Relaxed structures: amorphous Ti57Co30Ta13

A learned potential made each cell by melting and quenching, and DFT then relaxed it at 0 K.

A cell of the glass, with its volume free (Co29Ta13Ti56), relaxed in r2SCAN:
98
Lattice="11.3719 0 0 0 11.3719 0 0 0 11.3719" pbc="T T T"
Ti 8.034 7.219 0.141
Ti 3.617 4.991 0.237
Co 0.712 5.096 0.195
Ti 8.319 11.104 0.153
Co 5.666 3.308 0.323
Co 5.301 6.912 0.422
Ti 5.945 9.306 0.484
Co 0.991 1.126 0.588
Ta 10.05 8.891 1.05
Ta 5.922 0.774 1.193
Ti 1.455 7.093 1.187
Ti 3.017 0.136 1.372
Ti 10.305 2.598 1.415
Co 8.476 4.904 1.415
Ti 1.681 3.209 1.465
Ti 6.366 5.306 1.846
Ti 3.381 8.796 1.851
Co 1.068 10.049 1.954
Ti 10.728 5.64 2.123
Co 8.362 1.087 2.198
Ti 4.414 3.054 2.447
Ti 7.778 9.932 2.484
Ti 10.418 11.194 2.488
Co 2.066 5.156 2.642
Co 6.078 7.901 2.556
Ti 7.326 2.924 2.683
Ti 4.156 6.236 2.83
Ti 8.362 7.299 2.857
Ti 5.095 10.136 3.206
Ti 1.158 1.254 3.284
Ti 0.114 8.397 3.525
Co 3.568 1.061 3.664
Co 0.091 3.828 3.656
Co 2.268 7.424 3.685
Ti 8.904 4.836 3.989
Ti 2.283 10.193 4.053
Ti 5.841 1.112 4.214
Ti 9.952 2.219 4.188
Co 9.504 9.463 4.191
Co 5.625 4.091 4.335
Ti 2.443 3.484 4.423
Co 4.414 8.237 4.495
Ti 8.389 0.146 4.624
Ta 6.522 6.294 4.767
Ta 0.779 5.855 4.93
Ti 6.91 9.132 5.082
Ta 9.397 7.21 5.426
Ta 11.235 11.195 5.431
Ti 3.737 5.594 5.534
Co 0.544 2.449 5.733
Ti 7.526 3.028 5.755
Ti 2.438 1.075 5.873
Ti 4.415 10.422 5.948
Ti 2.33 8.231 6.115
Co 11.368 8.803 6.06
Ti 4.755 2.775 6.207
Ti 10.318 4.173 6.384
Co 9.477 1.352 6.528
Co 8.34 5.365 6.541
Ti 5.057 7.707 6.82
Ti 8.938 9.761 6.802
Ta 6.744 0.512 6.871
Co 7.466 7.71 7.073
Co 1.949 10.467 7.096
Ti 1.678 4.253 7.151
Ta 6.13 5.066 7.461
Co 2.941 6.358 7.534
Ta 11.306 6.705 7.527
Co 6.219 9.727 7.739
Ti 11.31 1.756 7.971
Co 2.341 2.15 8.085
Ti 4.22 0.791 8.223
Ti 11.165 9.842 8.387
Ta 8.638 3.47 8.539
Ti 3.75 9.418 8.599
Ti 8.677 6.362 8.74
Co 1.5 8.338 8.68
Ti 8.805 0.602 8.793
Ti 3.918 3.98 8.839
Ta 6.176 2.456 8.925
Co 11.065 4.621 8.94
Co 4.435 6.313 9.298
Ti 6.233 7.705 9.394
Ta 8.572 9.203 9.544
Ti 1.875 0.162 9.591
Ti 1.764 6.029 9.623
Ti 6.182 11.067 9.76
Ti 1.276 3.139 10.102
Co 10.334 2.255 10.281
Ti 6.562 4.967 10.3
Ti 10.77 7.292 10.383
Ti 3.552 7.877 10.762
Co 3.962 10.523 10.752
Ta 3.849 2.002 10.868
Ti 9.7 4.709 10.878
Ti 10.763 11.305 10.859
Ti 1.287 9.361 11.007
Ti 7.947 2.508 11.167

A cell of the glass, with its volume free (Co31Ta13Ti58), relaxed in r2SCAN:
102
Lattice="11.5198 0 0 0 11.5198 0 0 0 11.5198" pbc="T T T"
Ti 7.277 5.045 0.019
Co 4.933 9.596 0.364
Ti 6.954 7.943 0.469
Co 7.662 10.313 0.519
Co 1.786 5.537 0.832
Ti 4.552 5.702 0.817
Ti 2.624 7.985 0.789
Co 0.85 9.776 0.888
Ti 7.664 1.446 1.063
Ti 10.266 11.493 1.061
Ta 9.848 8.922 1.205
Co 5.304 1.486 1.516
Ta 3.122 10.909 1.506
Ta 1.146 1.537 1.793
Ti 3.11 3.504 1.805
Ta 9.171 6.42 1.965
Co 6.706 6.022 2.147
Ti 8.677 3.804 2.19
Ti 11.508 4.297 2.221
Ti 6.041 10.756 2.253
Ti 5.881 3.745 2.498
Ti 0.296 7.312 2.48
Ti 4.881 8.14 2.499
Co 9.87 1.738 2.678
Co 7.685 8.608 2.678
Co 2.432 8.761 2.946
Ti 2.72 6.15 3.123
Ti 0.337 10.31 3.167
Ta 8.741 10.748 3.271
Ti 4.463 1.338 3.542
Ti 7.557 1.813 3.696
Co 4.983 5.676 3.885
Co 2.286 0.997 4.091
Ta 1.793 3.539 4.198
Co 9.733 5.737 4.246
Ti 11.482 1.3 4.327
Ti 7.017 7.066 4.305
Ti 10.003 8.192 4.282
Co 0.607 5.698 4.424
Co 5.903 9.325 4.367
Ta 3.545 10.332 4.46
Ti 10.091 3.479 4.684
Ta 7.481 4.377 4.989
Ti 1.314 8.282 4.951
Ti 4.46 3.702 5.187
Ti 4.097 7.628 5.31
Co 8.206 9.253 5.322
Co 10.594 10.331 5.319
Ti 6.556 11.262 5.334
Co 6.175 2.089 5.495
Co 2.942 5.533 5.618
Ti 9.238 0.623 5.67
Co 2.005 2.385 6.21
Co 10.941 6.641 6.201
Ti 1.102 11.408 6.255
Ti 3.971 1.045 6.489
Ti 8.687 6.883 6.538
Co 10.982 2.143 6.74
Co 9.548 4.541 6.749
Ti 5.733 5.717 6.7
Ti 0.522 4.343 6.783
Ti 6.409 8.427 6.805
Co 4.953 10.229 6.799
Ta 2.694 9.424 7.146
Ti 8.128 2.435 7.224
Ti 1.689 6.791 7.224
Ti 11.133 8.888 7.175
Co 5.901 3.486 7.475
Ti 8.513 10.084 7.458
Ti 3.212 4.354 7.716
Ti 6.414 0.391 8.082
Ti 10.611 0.444 8.293
Ti 4.265 7.565 8.295
Ti 8.073 4.885 8.53
Ta 1.645 2.027 8.607
Co 1.2 10.763 8.644
Ti 10.629 6.349 8.668
Ti 10.389 3.269 8.905
Ti 4.704 2.33 9.025
Ti 3.738 11.4 9.032
Co 0.965 4.809 9.109
Co 1.254 7.993 9.191
Ti 6.867 7.098 9.254
Ti 6.105 9.577 9.479
Ti 5.299 4.947 9.579
Ti 8.888 8.737 9.858
Ti 7.484 2.643 10.014
Ti 2.664 6.221 10.124
Ti 11.286 9.65 10.08
Ta 8.563 0.023 10.191
Ti 2.878 9.412 10.324
Co 3.249 3.962 10.359
Co 4.853 7.405 10.747
Ti 1.014 0.358 10.808
Co 9.053 6.745 10.754
Ti 5.778 0.242 10.988
Ta 1.038 3.412 11.171
Ti 10.064 4.77 11.193
Ta 3.322 1.63 11.345
Ti 0.095 7.059 11.264
Ti 10.221 2.125 11.434
Co 5.434 3.234 11.444

A cell of the glass, with its volume free (Co29Ta13Ti56), relaxed in r2SCAN:
98
Lattice="11.3861 0 0 0 11.3861 0 0 0 11.3861" pbc="T T T"
Ti 1.76 8.619 0.282
Co 1.825 5.972 0.496
Ta 5.981 3.678 0.709
Ti 8.422 7.997 0.833
Ti 9.034 4.403 0.927
Ta 10.301 11.17 0.887
Co 0.322 4.012 0.971
Ti 3.044 0.687 1.165
Ta 2.97 3.553 1.178
Ti 11.045 6.777 1.288
Co 10.14 2.27 1.357
Ti 7.833 1.215 1.477
Co 4.905 5.853 1.485
Ti 5.809 8.342 1.624
Co 5.685 11.093 1.766
Ti 3.051 6.9 2.305
Co 10.552 9.008 2.329
Ti 0.926 1.625 2.446
Ti 7.184 6.028 2.436
Co 3.584 9.355 2.41
Ti 8.1 10.035 2.538
Ti 1.228 10.143 2.58
Ti 5.257 1.835 2.811
Co 9.827 5.401 2.939
Ti 7.583 3.332 2.999
Ti 1.194 4.646 2.981
Ti 9.973 0.455 3.53
Co 2.911 2.803 3.549
Ta 4.893 4.492 3.524
Ti 10.202 3.213 3.562
Ti 9.299 7.514 3.749
Co 7.067 0.655 3.838
Ti 0.904 7.385 3.91
Co 7.033 8.171 3.911
Ti 3.121 0.437 4.006
Ti 5.522 10.172 3.964
Ti 4.944 7.218 4.354
Ti 2.831 9.108 4.828
Ti 10.914 9.559 4.869
Co 1.11 0.06 5.04
Co 6.28 2.892 5.136
Ta 7.897 5.063 5.072
Ti 2.58 5.313 5.147
Ta 10.983 5.328 5.23
Ti 8.42 1.885 5.28
Ta 1.039 2.699 5.36
Ti 8.094 10.154 5.513
Ti 4.059 2.79 5.795
Co 9.698 7.519 6.024
Ti 10.509 0.614 6.338
Ti 6.128 0.666 6.272
Co 9.907 3.462 6.274
Ti 7.381 7.442 6.351
Ti 5.34 5.198 6.454
Ta 5.136 9.216 6.471
Ta 3.501 0.135 6.795
Ti 3.207 7.17 6.902
Ti 0.488 7.438 6.916
Ti 1.251 10.041 7.097
Co 1.209 1.027 7.444
Ti 7.505 3.193 7.392
Ti 0.994 4.866 7.581
Ti 9.54 5.598 7.691
Ti 9.846 9.293 7.702
Co 7.336 9.552 7.807
Co 3.414 5.104 7.992
Co 7.092 5.547 8.072
Ti 8.418 0.39 8.186
Co 4.819 1.66 8.268
Ti 2.612 2.763 8.288
Ta 10.784 2.762 8.347
Ti 5.234 7.148 8.68
Ti 3.328 9.12 8.885
Ti 5.593 10.795 8.877
Ti 5.346 3.778 9.13
Co 10.745 7.175 9.103
Ti 8.092 7.734 9.244
Co 0.885 9.15 9.244
Ta 11.119 0.017 9.264
Co 7.062 1.675 9.467
Ti 1.769 6.834 9.486
Ti 2.85 0.295 9.619
Ti 8.025 4.258 9.86
Co 1.71 4.229 10.017
Ti 10.983 4.977 10.245
Co 6.054 8.66 10.281
Co 3.646 2.566 10.526
Ti 9.28 1.842 10.557
Ti 3.834 5.355 10.578
Ti 10.366 8.932 10.699
Co 9.063 6.297 10.803
Ti 0.897 2.095 10.926
Ta 7.723 10.433 10.867
Ti 6.432 6.26 11.015
Ti 5.447 1.177 11.058
Co 3.972 7.58 11.249
Co 1.245 10.933 11.286
Ta 4.346 10.056 11.368

A cell of the glass, with its volume free (Co31Ta13Ti58), relaxed in r2SCAN:
102
Lattice="11.5144 0 0 0 11.5144 0 0 0 11.5144" pbc="T T T"
Co 3.59 8.573 0.022
Ta 2.385 6.421 0.053
Ti 8.876 6.925 0.152
Ti 4.999 1.577 0.396
Ta 10.926 2.863 0.373
Ti 2.109 1.776 0.734
Co 8.914 10.893 0.899
Co 1.411 4.373 1.007
Ti 4.657 5.555 1
Ti 11.437 11.447 1.152
Co 5.164 10.454 1.318
Ta 2.728 10.583 1.38
Ti 8.97 4.533 1.7
Ti 10.162 8.911 1.705
Ti 11.431 6.302 1.812
Ti 7.28 9.344 1.823
Co 6.864 0.651 1.888
Ti 8.917 1.758 1.924
Ta 6.171 3.366 2.037
Ti 6.849 6.444 2.289
Ti 4.509 8.201 2.344
Co 9.087 6.962 2.534
Ti 1.683 8.297 2.581
Co 11.135 1.611 2.742
Co 2.539 5.93 2.673
Ta 3.329 3.46 2.84
Ti 4.613 0.976 2.994
Ti 0.411 3.836 3.084
Ti 1.782 0.947 3.262
Ti 9.092 11.004 3.33
Co 7.609 4.264 3.65
Ti 0.166 10.303 3.746
Ti 4.685 5.719 3.985
Ti 3.374 10.209 4.036
Ti 6.272 10.593 3.98
Co 9.734 3.296 4.196
Co 10.865 8.099 4.199
Ti 7.54 1.826 4.338
Co 5.701 8.289 4.325
Ti 9.856 5.829 4.442
Ta 8.229 8.539 4.387
Ta 1.135 6.294 4.564
Co 7.24 6.288 4.704
Co 3.301 7.551 4.758
Co 1.106 2.527 4.948
Ti 5.348 3.208 4.85
Ti 10.558 1.181 5.132
Ti 3.265 1.292 5.518
Co 5.537 0.411 5.727
Ti 2.755 4.194 5.696
Ti 1.532 9.026 5.789
Co 1.036 11.455 6.026
Ti 11.139 3.983 6.095
Ti 7.921 4.4 6.055
Ti 8.159 11.391 6.115
Ti 10.287 9.567 6.19
Ti 4.362 9.376 6.324
Ti 5.86 7.026 6.428
Co 6.743 9.517 6.4
Co 9.178 2.433 6.831
Ti 11.463 6.884 6.885
Ti 8.589 7.405 6.861
Ti 2.886 6.736 6.995
Ti 6.653 2.093 7.077
Co 4.161 2.309 7.431
Ta 5.085 4.517 7.362
Ti 1.335 2.257 7.544
Ti 10.593 0.317 7.783
Ti 2.643 11.251 7.852
Co 0.632 4.687 8.04
Ti 5.619 11.373 8.115
Ti 9.704 5.336 8.2
Ti 0.489 9.452 8.412
Ta 8.413 9.945 8.434
Co 8.212 1.05 8.797
Ti 7.583 3.795 8.777
Ta 5.851 8.796 8.823
Ti 2.748 4.593 8.951
Ta 10.335 2.871 9.057
Co 1.396 6.898 9.13
Ti 10.154 7.702 9.247
Ti 2.955 8.605 9.224
Ti 7.387 6.551 9.264
Ti 4.645 6.413 9.471
Ta 3.351 1.732 9.626
Co 5.97 1.673 9.641
Ti 0.655 0.865 9.918
Co 1.31 3.293 10.227
Ti 5.344 3.857 10.216
Co 1.922 10.536 10.417
Co 9.24 4.809 10.496
Ti 11.5 5.412 10.463
Ti 10.269 10.227 10.48
Ti 4.328 10.752 10.471
Co 9.693 0.988 10.667
Co 8.171 8.927 10.776
Ta 7.076 11.19 10.852
Ti 7.848 2.655 11.184
Ti 0.738 8.525 11.276
Co 6.914 5.277 11.392
Ti 6.022 8.038 11.391
Co 3.452 3.697 11.465

A cell of the glass, with its volume free (Co29Ta13Ti56), relaxed in r2SCAN:
98
Lattice="11.3775 0 0 0 11.3775 0 0 0 11.3775" pbc="T T T"
Ti 4.423 5.156 0.187
Ti 10.836 8.718 0.538
Co 3.154 0.767 0.614
Ti 7.379 4.23 0.597
Ta 9.762 6.034 0.865
Ti 1.226 5.594 0.971
Co 6.919 6.567 1.081
Ti 9.991 3.2 1.24
Ti 3.671 9.72 1.208
Ta 6.066 0.177 1.447
Co 6.194 9.114 1.517
Co 1.585 8.522 1.556
Ti 9.359 11.329 1.68
Ti 0.911 10.854 1.832
Ti 4.674 2.611 2.006
Ta 4.204 7.293 2.034
Ti 8.527 8.423 2.029
Ta 1.571 2.442 2.261
Ta 7.697 2.354 2.639
Ti 3.2 4.702 2.711
Co 10.792 1.4 2.83
Ta 5.947 5.033 2.796
Ti 3.41 0.318 2.981
Co 1.968 6.71 3.123
Ta 10.907 7.232 3.1
Ti 11.367 4.506 3.22
Co 7.622 10.546 3.214
Ti 8.661 5.272 3.265
Ti 6.794 7.563 3.721
Ti 2.24 9.119 3.892
Ta 5.115 9.593 3.901
Ti 10.479 9.772 3.873
Ta 5.965 0.965 4.254
Co 9.849 3.026 4.311
Ti 0.896 0.515 4.507
Ti 3.175 2.521 4.54
Co 5.203 3.765 4.684
Ti 4.294 6.748 4.66
Ti 9.141 0.844 4.868
Ti 1.862 5.414 4.983
Co 7.137 5.782 5.217
Co 3.43 11.333 5.231
Ta 7.607 3.375 5.35
Ti 9.011 7.702 5.442
Ti 7.599 10.092 5.561
Ti 0.602 3.126 5.729
Ti 0.536 7.757 5.7
Ti 10.272 5.213 5.788
Co 3.381 8.979 6.108
Co 1.371 10.214 6.216
Ta 6.011 8.005 6.441
Co 3.156 3.998 6.525
Co 11.268 1.047 6.575
Ti 5.185 2.276 6.612
Ti 10.386 10.005 6.584
Ti 5.115 10.76 6.624
Ti 5.399 5.126 6.78
Co 3.275 6.775 6.766
Co 7.258 1.002 6.888
Ti 2.525 1.341 6.992
Ti 9.645 2.603 7.274
Ti 8.191 5.744 7.531
Ti 1.405 5.56 7.607
Co 10.506 7.122 7.598
Co 8.421 8.387 7.646
Co 2.916 10.674 8.089
Co 10.641 4.614 8.176
Ti 1.42 8.519 8.15
Ti 0.46 0.089 8.544
Ti 8.921 0.154 8.514
Co 4.853 1.024 8.468
Ti 7.173 2.72 8.548
Ti 6.762 9.698 8.528
Ti 4.083 8.855 8.611
Ti 3.816 3.492 8.711
Co 6.474 7.154 8.691
Ti 0.949 2.977 8.785
Ti 3.956 6.259 8.934
Ta 10.236 9.107 9.226
Co 10.133 2.062 9.533
Co 2.714 1.241 9.581
Ti 6.275 5.01 9.573
Co 6.78 0.463 9.776
Ti 11.261 6.441 9.901
Ti 9.244 4.241 10.007
Co 2.039 5.279 9.952
Ti 8.311 7.151 10.227
Ti 4.653 10.887 10.321
Ti 1.74 10.259 10.486
Ti 5.358 2.358 10.757
Co 10.377 11.03 10.797
Co 0.115 3.955 10.898
Ti 2.587 7.675 10.891
Ta 5.481 7.911 10.863
Ti 8.265 1.558 11.118
Ti 7.87 9.978 11.074
Ti 0.46 1.398 11.179
Ti 2.644 3.115 11.189

A cell of the glass, with its volume free (Co31Ta13Ti58), relaxed in r2SCAN:
102
Lattice="11.5305 0 0 0 11.5305 0 0 0 11.5305" pbc="T T T"
Co 6.599 5.344 0.045
Ti 5.408 2.809 0.076
Ti 8.507 6.84 0.13
Co 0.578 1.052 0.254
Ti 3.788 5.235 0.344
Co 4.811 9.685 0.261
Ti 1.967 10.615 0.277
Ti 11.434 7.551 0.465
Ti 10.72 10.511 0.507
Ti 8.942 1.112 0.743
Ti 5.581 7.454 0.742
Ti 2.465 2.695 0.884
Ti 8.01 9.566 0.856
Co 6.876 0.157 1.098
Ti 8.442 4.242 1.257
Ti 11.074 2.693 1.448
Ta 4.46 0.229 1.481
Ti 0.871 5.074 1.48
Co 2.409 6.986 1.46
Co 0.903 9.217 1.874
Co 9.956 6.135 2.02
Ta 5.78 4.763 2.401
Co 3.052 4.796 2.478
Ta 3.266 9.158 2.547
Ti 2.036 0.476 2.597
Ta 7.153 2.27 2.584
Ti 10.017 8.596 2.667
Ti 6.029 9.702 2.675
Co 4.463 6.815 2.865
Ti 11.022 0.337 2.997
Ti 7.518 6.832 2.971
Ti 4.21 2.486 3.122
Ti 8.517 11.118 3.2
Co 9.551 2.226 3.419
Ti 10.436 4.448 3.512
Ti 1.198 6.971 3.498
Ti 1.303 3.122 3.637
Co 6.116 0.56 3.765
Co 7.986 8.903 3.937
Ti 0.695 9.728 4.161
Ti 4.072 11.23 4.353
Ti 7.972 4.433 4.647
Ti 5.086 8.303 4.625
Co 5.992 3.203 4.723
Ti 10.046 6.822 4.716
Ti 3.325 4.722 4.803
Co 3.083 2.107 5.028
Ti 5.688 5.732 5.101
Ti 1.155 0.738 5.327
Ti 8.115 1.487 5.3
Co 2.941 7.209 5.297
Co 10.301 0.455 5.417
Ti 6.833 10.459 5.485
Ta 0.634 5.122 5.639
Ti 9.694 9.699 5.605
Ti 10.504 2.871 5.947
Ti 2.779 9.542 5.878
Ta 7.698 7.457 6.002
Ta 5.214 1.395 6.165
Ti 0.488 7.875 6.347
Ti 2.273 2.913 7.017
Co 2.71 0.258 7.122
Ta 9.555 5.558 7.206
Ti 5.153 7.492 7.185
Ti 4.794 4.058 7.28
Ti 7.271 3.135 7.373
Ta 2.648 5.693 7.436
Co 6.79 5.486 7.453
Co 9.716 8.184 7.481
Ta 4.915 10.424 7.531
Ta 0.474 10.469 7.465
Co 0.093 1.464 7.589
Ti 9.346 0.445 7.814
Co 6.936 0.463 7.913
Ti 7.519 9.64 8.086
Co 9.479 2.94 8.193
Co 0.371 6.533 8.153
Ti 2.708 8.258 8.181
Ti 0.17 4.047 8.439
Ta 4.565 1.591 8.88
Ti 7.495 7.054 8.978
Co 5.037 8.685 9.372
Ti 2.999 10.583 9.401
Ti 1.517 1.406 9.459
Co 5.75 3.988 9.601
Ti 4.765 6.243 9.56
Co 10.113 6.624 9.62
Ti 3.149 3.759 9.692
Ti 8.2 4.499 9.697
Ti 0.655 8.731 9.692
Co 11.202 11.151 9.715
Ta 9.565 9.021 9.834
Ti 7.43 1.83 9.907
Ti 10.366 1.999 10.111
Ti 1.486 6.058 10.196
Ti 5.87 11.131 10.299
Co 8.462 11.232 10.283
Co 7.059 8.883 10.437
Co 0.923 3.524 10.843
Co 3.342 1.036 10.954
Ti 10.54 4.91 11.002
Ti 3.047 8.149 11.069
